Relaxed point defects in Bi3O2Se3 (I4/mmm)

Each is one defect in a periodic cell, named by the atoms that it adds and removes. Nearby atoms may have rearranged, and its site needn't be the most stable one. Unless it was free, the lattice is the bulk crystal's, which may come from another functional.

One interstitial Se atom (Bi48O32Se49, charge +2), relaxed in r2SCAN+rVV10:
129
Lattice="8.0349 -8.0349 0 8.0349 8.0349 0 6.0262 2.0087 22.3652" pbc="T T T"
Se 6.008 4.016 0.005
Se 10.045 -6.024 1.173
Se 6.017 -2.001 1.168
Se 10.046 -2.004 1.173
Se 14.049 -1.673 1.162
Se 6.012 1.672 1.16
Se 10.018 2.01 1.173
Se 14.051 2.008 1.165
Se 10.017 6.029 1.173
Bi 8.015 -4.013 2.632
Bi 12.047 4.021 2.631
Bi 11.944 -4.015 2.703
Bi 3.938 -0.048 2.672
Bi 8.091 -0.049 2.672
Bi 11.975 0.053 2.673
Bi 16.125 0.054 2.671
Bi 8.121 4.019 2.702
O 6.013 0.006 3.843
O 14.049 -0.002 3.844
O 6.013 4.019 3.811
O 8.038 -6.004 3.871
O 6.014 -4.015 3.855
O 10.036 -4.015 3.885
O 3.991 -2.025 3.871
O 8.04 -2.025 3.873
O 12.019 -2.014 3.854
O 1.996 0.002 3.921
O 10.033 0.002 3.922
O 3.982 2.018 3.855
O 8.047 2.019 3.857
O 12.027 2.031 3.871
O 10.028 4.019 3.885
O 8.047 6.02 3.855
Bi 6.012 -2.003 5.103
Bi 14.049 -2.008 5.067
Bi 6.013 2.012 5.066
Bi 14.047 2.012 5.103
Bi 10.034 -6.019 5.17
Bi 10.036 -2.011 5.171
Bi 10.026 2.016 5.169
Bi 10.026 6.024 5.169
Se 8.018 -4.013 6.549
Se 12.045 -4.019 6.546
Se 4.006 0.006 6.545
Se 8.021 0.007 6.547
Se 12.046 -0.003 6.545
Se 16.055 0 6.547
Se 8.02 4.021 6.548
Se 12.046 4.017 6.547
Bi 8.029 -4.019 9.203
Bi 12.047 -4.02 9.198
Bi 4.013 0.002 9.201
Bi 8.027 0.002 9.201
Bi 12.048 -0.004 9.2
Bi 16.061 -0.003 9.201
Bi 8.026 4.016 9.2
Bi 12.047 4.015 9.203
Se 10.037 -6.03 9.732
Se 6.022 -2.012 9.737
Se 10.037 -2.013 9.731
Se 14.056 -2.014 9.745
Se 6.021 2.005 9.746
Se 10.038 2.006 9.731
Se 14.057 2.005 9.738
Se 10.038 6.022 9.731
Se 12.044 -4.016 12.625
Se 8.029 0.003 12.635
Se 12.045 0.002 12.623
Se 16.062 0.002 12.635
Se 8.027 4.019 12.634
Se 12.045 4.02 12.62
Se 16.063 4.019 12.635
Se 12.045 8.037 12.616
Bi 10.038 -2.007 13.162
Bi 14.05 -2.007 13.161
Bi 6.013 2.004 13.165
Bi 10.04 2.009 13.165
Bi 14.048 2.009 13.165
Bi 18.073 2.004 13.165
Bi 10.038 6.028 13.165
Bi 14.048 6.028 13.163
Se 10.041 -2.011 15.817
Se 14.046 -2.011 15.817
Se 6.012 2.005 15.821
Se 10.036 2.014 15.819
Se 14.047 2.013 15.82
Se 18.07 2.006 15.818
Se 10.037 6.025 15.815
Se 14.047 6.026 15.818
Bi 8.02 -0.006 17.197
Bi 16.064 -0.006 17.193
Bi 8.029 4.021 17.194
Bi 16.054 4.021 17.196
Bi 12.041 -4.02 17.262
Bi 12.041 0 17.261
Bi 12.043 4.017 17.297
Bi 12.043 8.033 17.296
O 8.025 2.007 18.443
O 16.059 2.007 18.443
O 14.066 -4.001 18.493
O 12.042 -2.011 18.509
O 16.065 -2.01 18.479
O 10.018 -0.022 18.493
O 14.066 -0.021 18.492
O 18.044 -0.011 18.509
O 12.041 2.011 18.519
O 20.075 2.003 18.52
O 10.01 4.023 18.509
O 14.073 4.023 18.509
O 18.052 4.034 18.493
O 16.055 6.025 18.48
O 14.073 8.025 18.509
O 12.041 6.026 18.553
Bi 10.041 -2.012 19.733
Bi 14.044 -2.011 19.732
Bi 9.969 1.957 19.691
Bi 14.119 1.954 19.692
Bi 6.084 2.059 19.693
Bi 18.004 2.055 19.691
Bi 9.938 6.024 19.662
Bi 14.148 6.024 19.663
Se 12.042 -4.023 21.194
Se 8.014 -0.003 21.191
Se 12.044 -0.002 21.198
Se 16.072 -0.002 21.191
Se 20.078 0.333 21.204
Se 12.043 3.681 21.203
Se 8.036 4.012 21.192
Se 16.047 4.013 21.191

One interstitial Se atom (Bi48O32Se49, charge -2), relaxed in r2SCAN+rVV10:
129
Lattice="8.0349 -8.0349 0 8.0349 8.0349 0 6.0262 2.0087 22.3652" pbc="T T T"
Se 10.054 -6.021 1.163
Se 6.025 -1.998 1.163
Se 10.051 -2.003 1.168
Se 14.058 -2.011 1.171
Se 6.028 2.018 1.173
Se 10.033 2.014 1.17
Se 14.056 2.01 1.16
Se 10.036 6.027 1.168
Bi 8.033 -4.013 2.57
Bi 12.047 -4.014 2.561
Bi 4.02 0 2.573
Bi 8.03 0.001 2.573
Bi 12.055 0.007 2.573
Bi 16.064 0.006 2.575
Bi 8.038 4.021 2.562
Bi 12.052 4.022 2.569
O 8.016 -6.014 3.795
O 6.026 -4.015 3.824
O 10.023 -4.016 3.768
O 4.035 -2.014 3.796
O 8.016 -2.016 3.796
O 12.067 -1.989 3.768
O 2.007 0.004 3.783
O 6.025 -0.02 3.819
O 10.043 0.002 3.784
O 14.061 0.027 3.819
O 4.03 1.995 3.769
O 8.021 1.996 3.77
O 12.07 2.022 3.795
O 6.025 4.021 3.785
O 10.062 4.02 3.769
O 8.02 6.048 3.77
Bi 10.054 -6.018 5.033
Bi 6.024 -2.002 5.032
Bi 10.055 -2.011 5.034
Bi 14.059 -2.032 5.04
Bi 6.024 2.039 5.037
Bi 10.031 2.017 5.034
Bi 14.06 2.009 5.031
Bi 10.029 6.025 5.034
Se 11.978 -4.015 6.34
Se 8.112 4.022 6.34
Se 8.068 -4.015 6.526
Se 3.914 -0.082 6.485
Se 8.142 -0.087 6.486
Se 11.95 0.086 6.484
Se 16.171 0.086 6.486
Se 12.024 4.022 6.525
Se 14.062 -1.946 8.372
Se 6.031 1.95 8.357
Bi 12.123 -4.016 9.063
Bi 4.025 0.028 9.139
Bi 8.034 0.027 9.139
Bi 12.058 -0.022 9.14
Bi 16.069 -0.021 9.141
Bi 7.974 4.019 9.061
Bi 8.071 -4.016 9.171
Bi 12.024 4.02 9.17
Se 6.031 -2.003 9.699
Se 14.063 2.007 9.7
Se 10.082 -6.007 9.792
Se 10.081 -2.026 9.797
Se 10.01 2.031 9.79
Se 10.013 6.012 9.788
Se 6.033 3.996 11.177
Se 8.022 0.038 12.563
Se 12.067 -0.043 12.567
Se 16.054 -0.044 12.57
Se 12.061 8.073 12.563
Se 12.049 4.016 12.66
Se 16.066 4.017 12.663
Bi 10.054 -2.016 13.223
Bi 10.033 2.004 13.219
Bi 14.06 1.957 13.188
Bi 18.086 2.003 13.217
Bi 10.029 6.016 13.223
Bi 14.058 6.065 13.185
Bi 14.06 -2.106 13.303
Bi 6.025 2.077 13.311
Se 11.992 -4.021 13.996
Se 8.094 4.012 14.004
Se 14.062 1.976 15.832
Se 14.06 6.057 15.829
Se 9.959 -1.909 15.875
Se 10.128 1.904 15.873
Se 17.998 1.904 15.871
Se 10.131 6.123 15.874
Se 14.064 -1.937 16.028
Se 6.027 1.935 16.035
Bi 12.085 -4.019 17.325
Bi 8.031 0.009 17.333
Bi 12.062 -0.013 17.331
Bi 16.065 -0.013 17.331
Bi 8.008 4.017 17.325
Bi 12.048 4.015 17.332
Bi 16.079 4.015 17.33
Bi 12.061 8.043 17.333
O 14.063 -4.02 18.591
O 12.035 -2.026 18.584
O 16.092 -2.025 18.584
O 10.044 -0.003 18.589
O 14.064 0.017 18.606
O 18.082 -0.003 18.59
O 8.056 2.021 18.585
O 12.063 2.024 18.555
O 16.063 2.025 18.555
O 20.069 2.022 18.585
O 10.073 4.015 18.561
O 14.063 4.015 18.551
O 18.052 4.014 18.559
O 12.063 6.007 18.556
O 16.06 6.006 18.554
O 14.062 8.012 18.609
Bi 10.044 -2.015 19.79
Bi 14.063 -2.006 19.803
Bi 6.029 2.001 19.804
Bi 10.047 2.009 19.791
Bi 14.063 2.01 19.795
Bi 18.079 2.01 19.79
Bi 10.048 6.019 19.79
Bi 14.064 6.019 19.795
Se 12.061 -4.017 21.191
Se 8.036 0.004 21.198
Se 12.057 -0.016 21.194
Se 16.067 -0.012 21.198
Se 8.03 4.013 21.193
Se 12.05 4.012 21.204
Se 16.077 4.015 21.201
Se 12.059 8.043 21.201

Bi in place of one O atom (Bi49O31Se48, charge +1), relaxed in r2SCAN+rVV10:
128
Lattice="8.0349 -8.0349 0 8.0349 8.0349 0 6.0262 2.0087 22.3652" pbc="T T T"
Se 6.178 -2.003 1.088
Se 10.255 -1.96 1.078
Se 14.218 -2.009 1.087
Se 10.218 2.012 1.108
Se 10.254 5.982 1.082
Se 10.126 -6.028 1.152
Se 6.151 2.011 1.151
Se 14.232 2.01 1.268
Bi 8.342 -3.68 2.303
Bi 8.341 7.703 2.306
Bi 12.222 -4.042 2.577
Bi 4.186 0.027 2.578
Bi 8.219 0.085 2.553
Bi 12.272 0.064 2.577
Bi 8.219 3.936 2.554
Bi 12.27 3.958 2.576
O 6.193 -3.794 3.709
O 14.229 -0.217 3.712
O 12.024 2.011 3.732
O 10.183 -3.975 3.77
O 4.127 -1.99 3.813
O 12.163 -2.025 3.812
O 8.211 -1.947 3.756
O 2.147 -0.042 3.771
O 6.165 0.012 3.8
O 10.181 -0.007 3.826
O 4.112 2.01 3.798
O 8.179 2.01 3.813
O 6.165 4.005 3.801
O 10.179 4.027 3.826
O 8.209 5.968 3.757
Bi 14.915 2.014 3.985
Bi 10.195 -6.022 5.04
Bi 6.16 -1.978 5.003
Bi 10.202 -1.993 4.98
Bi 14.195 -2.033 5.004
Bi 10.226 2.011 5.034
Bi 10.201 6.015 4.982
Bi 6.178 2.011 5.099
Se 12.124 -4.061 6.484
Se 4.089 0.045 6.486
Se 8.124 0.019 6.509
Se 8.122 4.001 6.508
Se 8.158 -4.003 6.663
Se 12.106 -0.064 6.655
Se 16.191 -0.016 6.662
Se 12.103 4.079 6.654
Bi 14.086 2.011 6.783
Bi 12.074 -4.047 9.133
Bi 4.041 0.016 9.134
Bi 8.049 0.015 9.139
Bi 8.051 3.991 9.138
Bi 8.089 -3.979 9.375
Bi 16.125 -0.053 9.373
Bi 12.051 -0.039 9.377
Bi 12.052 4.045 9.376
Se 6.033 -1.985 9.745
Se 14.068 -2.047 9.74
Se 6.023 2.002 9.702
Se 10.052 2 9.741
Se 10.057 -6.036 9.761
Se 10.055 -2.006 9.771
Se 10.06 6.007 9.776
Se 14.086 1.995 9.975
Se 12.011 -4.014 12.575
Se 8.004 0.004 12.582
Se 12.025 -0.001 12.642
Se 8.005 4.018 12.587
Se 12.03 4.014 12.64
Se 12.014 8.035 12.571
Se 16.035 -0.005 12.659
Se 16.032 4.016 12.661
Bi 9.991 -2.005 13.192
Bi 14.014 -2.034 13.188
Bi 5.976 2.011 13.166
Bi 9.976 2.009 13.18
Bi 18.047 2.007 13.186
Bi 9.997 6.025 13.198
Bi 14.014 6.056 13.182
Bi 14.015 2.005 13.254
Se 9.945 -2.005 15.816
Se 13.957 -2.013 15.814
Se 5.922 2.012 15.798
Se 9.942 2.012 15.807
Se 17.986 2.007 15.816
Se 9.945 6.017 15.819
Se 13.955 6.037 15.808
Se 13.957 2.007 15.87
Bi 11.915 -4.02 17.233
Bi 7.903 0.002 17.297
Bi 11.913 0.014 17.27
Bi 15.941 -0.004 17.303
Bi 7.916 4.015 17.264
Bi 11.926 4.018 17.278
Bi 15.92 4.018 17.263
Bi 11.916 8.021 17.266
O 13.956 -4.02 18.468
O 11.917 -1.993 18.455
O 15.954 -2.023 18.504
O 9.935 0.017 18.511
O 13.948 -0.009 18.521
O 17.974 -0.016 18.513
O 7.918 2.022 18.501
O 11.93 2.018 18.505
O 15.94 2.014 18.494
O 19.954 1.996 18.453
O 9.937 4.017 18.516
O 13.944 4.023 18.519
O 17.935 4.019 18.461
O 11.935 6.017 18.501
O 15.935 6.025 18.49
O 13.947 8.043 18.514
Bi 9.927 -2.059 19.73
Bi 13.854 -2.059 19.727
Bi 9.883 2.011 19.733
Bi 13.911 2.005 19.731
Bi 5.819 2.058 19.726
Bi 17.961 2.062 19.731
Bi 9.883 6.024 19.732
Bi 13.911 6.032 19.73
Se 11.867 -4.018 21.034
Se 7.879 0.03 21.145
Se 11.932 0 21.132
Se 15.91 -0.027 21.142
Se 11.928 8.037 21.131
Se 7.91 4.019 21.177
Se 11.946 4.02 21.187
Se 15.934 4.022 21.151

Bi in place of one O atom (Bi49O31Se48, charge +3), relaxed in r2SCAN+rVV10:
128
Lattice="8.0349 -8.0349 0 8.0349 8.0349 0 6.0262 2.0087 22.3652" pbc="T T T"
Bi 16.084 -0.045 0.589
Se 14.059 -1.879 1.078
Se 10.094 6.161 1.076
Se 10.098 -5.83 1.215
Se 6.085 -1.903 1.188
Se 10.032 -1.909 1.187
Se 6.099 2.167 1.199
Se 10.016 2.169 1.194
Se 14.056 2.206 1.193
Bi 8.056 -3.68 2.499
Bi 8.064 0.229 2.567
Bi 12.045 -3.884 2.715
Bi 4.093 0.17 2.702
Bi 12.027 0.165 2.703
Bi 8.062 4.189 2.667
Bi 12.113 4.152 2.717
Bi 16.094 0.481 3.44
O 8.056 -1.88 3.822
O 8.055 2.172 3.845
O 6.034 -3.948 3.895
O 10.088 -3.944 3.902
O 4.081 -1.899 3.876
O 12.03 -1.894 3.874
O 6.065 0.134 3.895
O 10.05 0.136 3.893
O 4.101 2.162 3.928
O 12.009 2.163 3.928
O 6.078 4.187 3.898
O 10.035 4.186 3.896
O 2.21 0.083 3.98
O 13.901 0.093 3.988
O 8.052 6.316 3.971
Bi 6.08 -1.887 5.101
Bi 10.034 -1.888 5.102
Bi 14.05 -1.88 5.165
Bi 6.135 2.147 5.168
Bi 9.98 2.147 5.169
Bi 10.104 6.156 5.162
Bi 10.385 -5.822 5.381
Bi 13.757 2.205 5.386
Se 8.057 -3.979 6.493
Se 12.08 -3.909 6.636
Se 4.095 0.121 6.614
Se 8.055 0.108 6.55
Se 12.01 0.126 6.616
Se 16.08 0.134 6.614
Se 8.052 4.124 6.579
Se 12.055 4.122 6.635
Bi 8.049 -3.959 9.144
Bi 8.046 0.063 9.219
Bi 8.043 4.075 9.24
Bi 16.082 0.025 9.259
Bi 4.037 0.068 9.292
Bi 12.056 0.069 9.293
Bi 12.047 -3.978 9.362
Bi 12.08 4.055 9.359
Se 10.037 -5.991 9.732
Se 6.052 -1.97 9.722
Se 10.035 -1.967 9.727
Se 14.061 -1.977 9.723
Se 14.088 2.046 9.731
Se 10.063 6.054 9.72
Se 6.048 2.043 9.76
Se 10.035 2.043 9.763
Se 12.047 -4.004 12.604
Se 8.031 0.014 12.591
Se 12.052 0.016 12.609
Se 16.067 0.015 12.614
Se 8.031 4.032 12.613
Se 12.053 4.029 12.599
Se 16.065 4.028 12.574
Se 12.048 8.049 12.614
Bi 10.024 -2.027 13.176
Bi 14.061 -2.023 13.19
Bi 6.024 1.985 13.19
Bi 10.035 1.987 13.194
Bi 14.063 1.992 13.202
Bi 18.061 1.99 13.191
Bi 10.033 6.01 13.185
Bi 14.064 6.006 13.184
Se 10.027 -2.098 15.816
Se 14.038 -2.096 15.818
Se 6.008 1.92 15.816
Se 10.031 1.919 15.826
Se 14.044 1.929 15.837
Se 18.052 1.926 15.823
Se 10.023 5.94 15.822
Se 14.045 5.936 15.822
Bi 12.008 -4.123 17.232
Bi 8.034 -0.156 17.236
Bi 8.032 3.913 17.229
Bi 12.006 7.881 17.234
Bi 12.035 -0.117 17.277
Bi 16.037 -0.116 17.279
Bi 12.03 3.886 17.278
Bi 16.043 3.888 17.278
O 14.043 -4.126 18.474
O 12.046 -2.114 18.498
O 16.036 -2.115 18.5
O 10.038 -0.114 18.518
O 14.042 -0.115 18.539
O 18.048 -0.113 18.517
O 8.025 1.91 18.466
O 12.034 1.908 18.528
O 16.047 1.908 18.526
O 20.058 1.909 18.466
O 10.02 3.896 18.515
O 14.041 3.905 18.528
O 18.066 3.897 18.513
O 12.02 5.92 18.507
O 16.061 5.921 18.509
O 14.042 7.916 18.466
Bi 6.001 1.868 19.548
Bi 10.027 -2.163 19.737
Bi 14.034 -2.15 19.715
Bi 10.018 1.867 19.723
Bi 18.05 1.868 19.727
Bi 10.01 5.877 19.736
Bi 14.032 5.863 19.739
Bi 14.034 1.873 19.77
Se 8.08 -0.201 21.113
Se 11.962 7.84 21.114
Se 11.997 -4.119 21.21
Se 12.051 -0.115 21.221
Se 16.027 -0.114 21.219
Se 8.056 3.918 21.228
Se 12.052 3.911 21.231
Se 16.031 3.908 21.226

Bi in place of one O atom (Bi49O31Se48, charge +5), loosely relaxed in r2SCAN+rVV10:
128
Lattice="8.0349 -8.0349 0 8.0349 8.0349 0 6.0262 2.0087 22.3652" pbc="T T T"
Se 10.113 -6.019 1.14
Se 6.08 -2.034 1.15
Se 10.262 -1.869 1.057
Se 14.102 -1.946 1.142
Se 10.271 5.897 1.054
Se 6.036 2.019 1.177
Se 10.029 2.018 1.203
Se 13.819 2.07 1.215
Bi 8.413 -3.557 2.113
Bi 8.428 7.585 2.103
Bi 12.16 -3.988 2.618
Bi 4.127 -0.005 2.621
Bi 8.014 0.097 2.554
Bi 8.009 3.944 2.559
Bi 12.026 0.125 2.802
Bi 12.016 3.925 2.822
O 10.08 -3.944 3.714
O 8.036 -2.026 3.71
O 2.042 -0.059 3.711
Bi 15.218 2.005 3.712
O 8.035 6.064 3.708
O 12.091 -1.952 3.844
O 4.096 2.019 3.839
O 7.99 2.02 3.829
O 4.056 -2.043 3.853
O 6.069 -0.01 3.866
O 9.958 0.022 3.899
O 6.068 4.043 3.864
O 9.951 4.014 3.906
O 5.962 -4.24 3.952
O 13.991 0.222 3.952
O 11.904 2.017 4.134
Bi 6.11 -2.039 5.035
Bi 10.008 -2.047 5.019
Bi 14.137 -1.953 5.032
Bi 10.002 6.091 5.024
Bi 6.086 2.02 5.167
Bi 9.849 2.015 5.172
Bi 10.421 -6.009 5.278
Bi 13.33 2.02 6.216
Se 8.051 -4.057 6.433
Se 16.085 0.045 6.432
Se 12.03 -4.02 6.529
Se 7.92 -0.061 6.544
Se 3.995 0.02 6.526
Se 7.919 4.091 6.543
Se 11.827 -0.165 6.778
Se 11.826 4.194 6.78
Bi 7.978 -3.998 9.095
Bi 16.012 -0.016 9.097
Bi 7.95 -0.004 9.23
Se 13.971 2.011 9.215
Bi 7.951 4.026 9.226
Bi 11.982 -4.035 9.272
Bi 3.946 0.021 9.267
Se 9.956 -6.026 9.65
Bi 11.926 -0.053 9.558
Bi 11.925 4.073 9.561
Se 5.974 -2.001 9.681
Se 14.01 -2.015 9.684
Se 5.97 2.007 9.701
Se 9.962 2.008 9.699
Se 9.957 -2.035 9.76
Se 9.957 6.053 9.763
Se 12.02 -4.012 12.524
Se 16.017 0.018 12.474
Se 16.018 4.01 12.481
Se 12.021 8.041 12.523
Se 8.003 0.006 12.551
Se 12.017 0.008 12.633
Se 8.006 4.026 12.555
Se 12.016 4.021 12.632
Bi 9.998 -2.039 13.193
Bi 14.069 -2.025 13.184
Bi 6.013 2.011 13.186
Bi 9.98 2.009 13.205
Bi 14.093 2.01 13.201
Bi 18.052 2.009 13.155
Bi 14.071 6.045 13.182
Bi 9.998 6.059 13.194
Se 10.064 -2.023 15.82
Se 14.089 -2.015 15.811
Se 6.049 1.998 15.815
Se 10.058 2 15.829
Se 14.1 2.006 15.807
Se 18.105 1.994 15.788
Se 10.06 6.021 15.823
Se 14.092 6.019 15.81
Bi 12.078 -4.033 17.25
Bi 8.073 -0.022 17.261
Bi 12.083 -0.004 17.271
Bi 16.114 -0.005 17.265
Bi 8.079 4.007 17.253
Bi 12.092 4.012 17.266
Bi 16.119 4.007 17.275
Bi 12.085 8.012 17.263
O 14.068 -4.029 18.517
O 12.081 -2.021 18.496
O 16.1 -2.014 18.499
O 10.082 -0.02 18.52
O 14.091 0 18.512
O 18.114 -0.005 18.517
O 8.068 1.995 18.496
O 12.084 2.007 18.502
O 16.118 2.004 18.513
O 20.115 1.999 18.495
O 10.075 4.009 18.509
O 14.092 4.006 18.51
O 18.126 4.004 18.527
O 12.083 6.008 18.505
O 16.12 6.008 18.515
O 14.095 8.011 18.511
Bi 10.086 -2.019 19.715
Bi 14.084 -2.022 19.684
Bi 6.054 1.992 19.679
Bi 10.077 2.011 19.723
Bi 14.087 2.01 19.727
Bi 18.121 1.99 19.715
Bi 10.074 5.999 19.727
Bi 14.087 5.996 19.728
Se 8.037 -0.004 21.115
Se 16.069 -0.023 21.118
Se 12.076 0.002 21.177
Se 8.082 4.006 21.16
Se 12.098 4.007 21.202
Se 16.121 4.008 21.227
Se 12.077 8.007 21.17
Se 12.223 -4.054 21.296

Bi in place of one O atom (Bi49O31Se48, charge -1), relaxed in r2SCAN+rVV10:
128
Lattice="8.0349 -8.0349 0 8.0349 8.0349 0 6.0262 2.0087 22.3652" pbc="T T T"
Se 13.465 -2.46 0.929
Se 9.735 -2.161 1.023
Se 5.45 -1.935 1.05
Se 9.637 1.844 1.077
Se 5.653 1.899 1.122
Se 13.682 1.903 1.05
Se 9.677 5.941 1.125
Se 9.501 -6.132 1.384
Bi 15.295 -0.45 2.068
Bi 7.461 -3.844 2.334
Bi 11.545 -0.22 2.488
Bi 7.453 -0.096 2.5
Bi 7.591 3.847 2.49
Bi 11.553 3.903 2.499
Bi 11.415 -4.23 2.602
Bi 3.513 0.001 2.778
O 9.552 -3.707 3.554
O 13.601 -0.216 3.635
O 3.646 -2.187 3.741
O 11.644 1.865 3.731
O 7.79 5.939 3.661
Bi 8.206 -6.298 3.776
O 5.523 -4.105 3.764
O 11.717 -2.144 3.802
O 7.53 -2.038 3.789
O 9.661 -0.146 3.759
O 5.599 -0.038 3.844
O 7.682 1.866 3.768
O 9.665 3.845 3.77
O 5.785 3.924 3.827
O 3.686 2.017 4.038
O 2.119 -0.15 4.407
Bi 13.683 -2.087 4.904
Bi 5.585 -2.185 4.985
Bi 9.603 -2.091 4.98
Bi 9.608 1.847 4.992
Bi 9.636 5.827 5.025
Bi 5.714 1.991 5.083
Bi 13.395 1.955 5.05
Bi 10.138 -6.428 5.935
Se 7.726 -4.153 6.491
Se 7.748 -0.083 6.532
Se 11.784 -0.11 6.504
Se 11.727 3.862 6.535
Se 11.855 -3.981 6.575
Se 15.86 -0.108 6.622
Se 7.752 3.871 6.557
Se 4.07 -0.269 6.838
Bi 7.935 -4.062 9.109
Bi 7.948 -0.051 9.144
Bi 11.977 -0.059 9.149
Bi 11.982 -4.052 9.22
Bi 7.956 3.937 9.179
Bi 11.98 3.934 9.201
Bi 16.002 -0.099 9.269
Bi 3.986 -0.082 9.472
Se 9.993 -6.066 9.614
Se 10.011 -2.04 9.736
Se 14.033 1.971 9.739
Se 14.026 -2.065 9.785
Se 6.006 1.972 9.831
Se 10.028 1.957 9.77
Se 10.007 5.944 9.799
Se 6.025 -2.058 9.851
Se 12.154 -4.02 12.608
Se 8.134 0.004 12.623
Se 12.156 0.001 12.592
Se 16.176 -0.004 12.648
Se 8.13 4.015 12.63
Se 12.154 4.015 12.6
Se 16.179 4.017 12.592
Se 12.157 8.032 12.749
Bi 10.184 -1.969 13.198
Bi 14.193 -1.972 13.218
Bi 6.177 2.048 13.24
Bi 10.187 2.038 13.202
Bi 14.203 2.047 13.185
Bi 18.208 2.063 13.211
Bi 10.176 6.043 13.215
Bi 14.224 6.052 13.22
Se 10.334 -1.903 15.823
Se 14.352 -1.915 15.844
Se 10.322 2.111 15.827
Se 14.352 2.113 15.808
Se 18.36 2.142 15.826
Se 10.324 6.123 15.838
Se 14.373 6.144 15.84
Se 6.323 2.132 15.866
Bi 12.426 -3.871 17.329
Bi 8.419 0.124 17.324
Bi 16.456 0.168 17.295
Bi 8.446 4.158 17.287
Bi 12.46 4.163 17.29
Bi 16.444 4.172 17.323
Bi 12.447 0.132 17.352
Bi 12.45 8.196 17.361
O 14.378 -3.876 18.529
O 12.364 -1.892 18.54
O 16.428 -1.852 18.468
O 18.388 0.15 18.533
O 8.393 2.109 18.507
O 12.393 2.144 18.519
O 16.383 2.141 18.518
O 20.399 2.143 18.534
O 10.431 4.149 18.48
O 12.4 6.135 18.518
O 16.386 6.151 18.545
O 10.361 0.114 18.552
O 14.386 0.136 18.553
O 14.377 4.151 18.553
O 18.379 4.155 18.553
O 14.387 8.162 18.572
Bi 14.615 -1.915 19.811
Bi 10.494 -1.837 19.786
Bi 10.472 2.224 19.789
Bi 14.494 2.163 19.767
Bi 18.524 2.166 19.775
Bi 6.587 2.267 19.838
Bi 10.441 6.13 19.762
Bi 14.477 6.203 19.78
Se 8.45 4.182 21.054
Se 12.358 -3.891 21.186
Se 16.39 0.152 21.159
Se 16.368 4.146 21.228
Se 12.388 8.202 21.232
Se 12.381 0.108 21.251
Se 8.335 0.151 21.255
Se 12.342 4.129 21.25

Bi in place of one Se atom (Bi49O32Se47, charge +1), loosely relaxed in r2SCAN+rVV10:
128
Lattice="8.0349 -8.0349 0 8.0349 8.0349 0 6.0262 2.0087 22.3652" pbc="T T T"
Se 10.043 -6.022 1.15
Se 6.05 -2.01 1.193
Se 14.005 -2.007 1.191
Se 6.02 2.009 1.166
Se 10.042 2.009 1.152
Se 14.056 2.016 1.165
Se 10.04 6.03 1.176
Se 10.033 -2.005 1.443
Bi 4.003 0.026 2.619
Bi 16.085 0.037 2.626
Bi 8.05 3.985 2.626
Bi 12.036 3.997 2.618
Bi 8.017 -4 2.661
Bi 12.056 -4 2.672
Bi 8.016 -0.011 2.661
Bi 12.057 -0.012 2.672
O 4.021 -2.007 3.827
O 2.002 0.008 3.844
O 10.037 4.013 3.844
O 8.021 6.028 3.819
O 8.034 -6.036 3.859
O 6.021 -4.02 3.871
O 10.04 -4.039 3.915
O 8.024 -2.006 3.9
O 12.06 -2.007 3.91
O 6.02 0.007 3.87
O 10.04 0.025 3.913
O 14.061 0.009 3.874
O 4.014 1.997 3.86
O 8.034 2.024 3.859
O 12.049 2.026 3.861
O 6.026 4.012 3.873
Bi 10.041 -6.017 5.116
Bi 6.004 -2.006 5.1
Bi 10.038 -2.007 5.129
Bi 14.08 -2.006 5.099
Bi 6.02 2.01 5.103
Bi 10.041 2.003 5.115
Bi 14.056 2.012 5.104
Bi 10.039 6.029 5.069
Se 4.009 -0.012 6.543
Se 16.077 -0.011 6.547
Se 8.041 4.028 6.548
Se 12.039 4.031 6.547
Se 8.028 -4.02 6.56
Se 12.057 -4.028 6.562
Se 8.025 0.012 6.555
Se 12.053 0.01 6.556
Bi 8.039 -4.022 9.203
Bi 12.048 -4.023 9.204
Bi 4.012 -0.003 9.188
Bi 8.038 0.005 9.197
Bi 12.05 0.005 9.199
Bi 16.073 -0.003 9.192
Bi 8.04 4.021 9.192
Bi 12.048 4.022 9.191
Se 6.027 -2.01 9.749
Se 10.044 -2.009 9.744
Se 6.025 2.006 9.744
Se 10.045 2.007 9.745
Se 10.042 -6.03 9.757
Se 14.06 -2.013 9.753
Se 14.061 2.008 9.751
Se 10.042 6.025 9.764
Se 8.034 0.001 12.625
Se 12.058 0.001 12.623
Se 16.069 0.001 12.64
Se 12.047 8.035 12.62
Se 12.051 -4.016 12.656
Se 8.031 4.016 12.654
Se 12.052 4.02 12.652
Se 16.068 4.024 12.656
Bi 10.046 -1.998 13.145
Bi 6.021 1.998 13.143
Bi 10.046 1.998 13.143
Bi 14.056 6.035 13.146
Bi 14.067 -2.015 13.152
Bi 14.067 2.014 13.151
Bi 18.072 2.013 13.157
Bi 10.037 6.019 13.157
Se 10.075 -1.958 15.803
Se 14.086 -2.029 15.813
Se 5.991 1.962 15.801
Se 10.072 1.958 15.801
Se 14.092 2.027 15.811
Se 18.066 2.038 15.818
Se 10.029 5.993 15.816
Se 14.029 6.071 15.802
Bi 12.066 -4.009 17.187
Bi 8.034 -0.002 17.237
Bi 8.037 3.947 17.16
Bi 12.068 4.005 17.188
Bi 16.071 4.085 17.16
Bi 12.148 -0.001 17.305
Bi 16.091 -0.003 17.305
Bi 11.971 8.032 17.328
O 16.079 -2.13 18.404
O 16.08 2.126 18.401
O 10.041 3.861 18.436
O 18.075 4.169 18.439
O 14.076 -4.139 18.457
O 12.126 -2.027 18.489
O 10.098 -0.002 18.477
O 8.032 1.953 18.533
O 12.127 2.024 18.49
O 20.04 2.044 18.48
O 14.078 4.134 18.457
O 12.007 5.986 18.479
O 16.067 6.079 18.534
O 14.001 8.033 18.495
O 14.158 -0.002 18.608
O 18.002 -0.005 18.639
Bi 14.107 -2.161 19.695
Bi 10.069 -1.97 19.708
Bi 6.027 1.994 19.698
Bi 10.069 1.967 19.708
Bi 14.109 2.154 19.696
Bi 18.047 2.218 19.673
Bi 10.016 5.812 19.67
Bi 14.06 6.036 19.698
Se 12.063 -4.008 21.184
Se 8.038 -0.001 21.201
Bi 16.217 0.013 21.249
Se 8.042 3.868 21.172
Se 12.061 4.005 21.185
Se 16.075 4.163 21.174
Se 12.59 -0.004 21.28
Se 19.329 0.001 21.344
